Relaxed structures: Pa-3 SrN2O6(110) on F-43m ZnS(110)

1 cell of SrN2O6(110) on 4 of ZnS(110), with [001] along [1-10]; the film is strained by −1.2% and −1.2% in the plane and +0.2% along its normal. The learned potential PET-MAD placed the film on the substrate, for up to three pairs of terminations. DFT then relaxed up to 6 Å on each side of the interface, with the rest of the substrate held and the rest of the film rigid, and the same atoms of each slab alone.

The strained slab of Pa-3 SrN2O6(110) alone (28 N, 84 O and 14 Sr atoms), relaxed in r2SCAN+rVV10:
126
Lattice="7.595 0 0 0 10.7409 0 0 0 33.6" pbc="T T F"
O 4.689 2.876 6.691
O 4.616 5.06 6.668
N 4.933 3.997 7.194
O 3.377 7.871 7.652
O 0.167 6.037 7.759
O 5.55 4.026 8.324
O 5.876 9.59 8.472
Sr 5.482 1.512 8.742
Sr 5.421 6.655 8.726
N 2.901 8.359 8.687
O 1.839 9.004 8.693
O 1.655 4.816 8.777
N 0.589 5.455 8.773
N 6.73 9.539 9.393
O 3.392 0.398 9.826
O 3.308 2.568 9.849
O 3.522 8.191 9.799
O 7.292 10.604 9.774
O 7.5 5.518 9.851
O 7.015 8.458 9.934
O 7.239 2.706 10.236
N 2.876 1.464 10.256
O 3.879 5.325 10.423
O 1.946 1.415 11.083
N 6.712 2.429 11.339
Sr 1.746 9.511 11.316
O 5.664 1.738 11.368
Sr 1.702 4.178 11.35
O 5.376 6.515 11.442
N 4.349 5.805 11.482
O 1.545 6.906 11.607
O 7.231 2.838 12.396
N 0.581 6.874 12.406
O 3.785 5.564 12.572
O 3.974 10.632 12.639
O 3.814 8.472 12.682
O 0.148 5.778 12.82
O 0.049 7.943 12.786
O 7.559 0.062 12.994
O 3.509 2.893 13.058
N 4.367 9.526 13.072
O 5.316 9.476 13.898
Sr 5.505 1.478 14.114
N 2.906 3.132 14.133
O 1.731 3.571 14.101
Sr 5.509 6.849 14.113
O 1.683 10.114 14.125
N 0.502 10.544 14.094
O 5.706 4.229 14.332
O 7.485 0.039 15.171
O 3.461 2.924 15.243
N 6.658 4.173 15.15
O 3.409 5.804 15.388
O 3.294 7.933 15.398
O 7.095 3.079 15.543
O 7.218 5.207 15.562
O 7.272 8.074 15.7
O 3.698 0.222 15.779
N 2.856 6.841 15.797
O 1.901 6.792 16.618
O 5.48 0.897 16.825
Sr 1.713 4.165 16.837
O 5.542 7.419 16.85
N 6.709 7.876 16.816
Sr 1.712 9.532 16.836
N 4.316 0.452 16.85
O 1.518 1.542 17.052
N 0.566 1.488 17.872
O 7.319 8.108 17.896
O 3.754 0.251 17.957
O 3.811 3.118 18.112
O 3.928 5.246 18.114
O 0.128 0.395 18.266
O 0.012 2.521 18.29
O 7.545 5.384 18.429
N 4.367 4.155 18.516
O 3.509 8.264 18.502
O 5.316 4.106 19.342
N 0.502 5.174 19.538
O 1.731 8.941 19.546
Sr 5.509 1.478 19.557
O 1.683 4.744 19.569
Sr 5.505 6.849 19.559
N 2.906 8.502 19.577
O 5.706 9.6 19.776
O 7.485 5.409 20.616
N 6.658 9.544 20.595
O 3.461 8.294 20.688
O 3.358 0.388 20.898
O 3.263 2.55 20.858
O 7.037 8.437 21.034
O 7.224 10.588 20.975
O 7.229 2.749 21.122
N 2.834 1.457 21.279
O 3.781 5.49 21.297
O 1.875 1.424 22.084
O 5.638 1.797 22.245
N 6.652 2.523 22.211
O 5.342 6.584 22.321
Sr 1.719 4.135 22.35
N 4.29 5.899 22.356
Sr 1.68 9.567 22.382
O 1.474 6.916 22.589
O 7.11 3.01 23.27
N 0.558 6.869 23.424
O 3.766 5.624 23.463
O 0.133 5.765 23.83
O 4.009 10.587 23.788
O 7.46 0.12 23.916
O 3.53 2.839 23.884
O 0.047 7.926 23.869
O 3.727 8.454 23.94
N 4.278 9.514 24.338
O 1.756 3.496 24.938
Sr 5.556 6.823 24.944
Sr 5.593 1.68 24.996
N 2.83 2.879 24.954
O 1.561 10.065 24.995
N 0.485 10.675 25.023
O 5.096 9.465 25.285
O 5.494 4.329 25.396
O 3.259 2.309 25.971
O 7.586 0.364 26.073
N 6.098 4.366 26.535
O 6.314 5.489 27.038
O 6.407 3.318 27.075
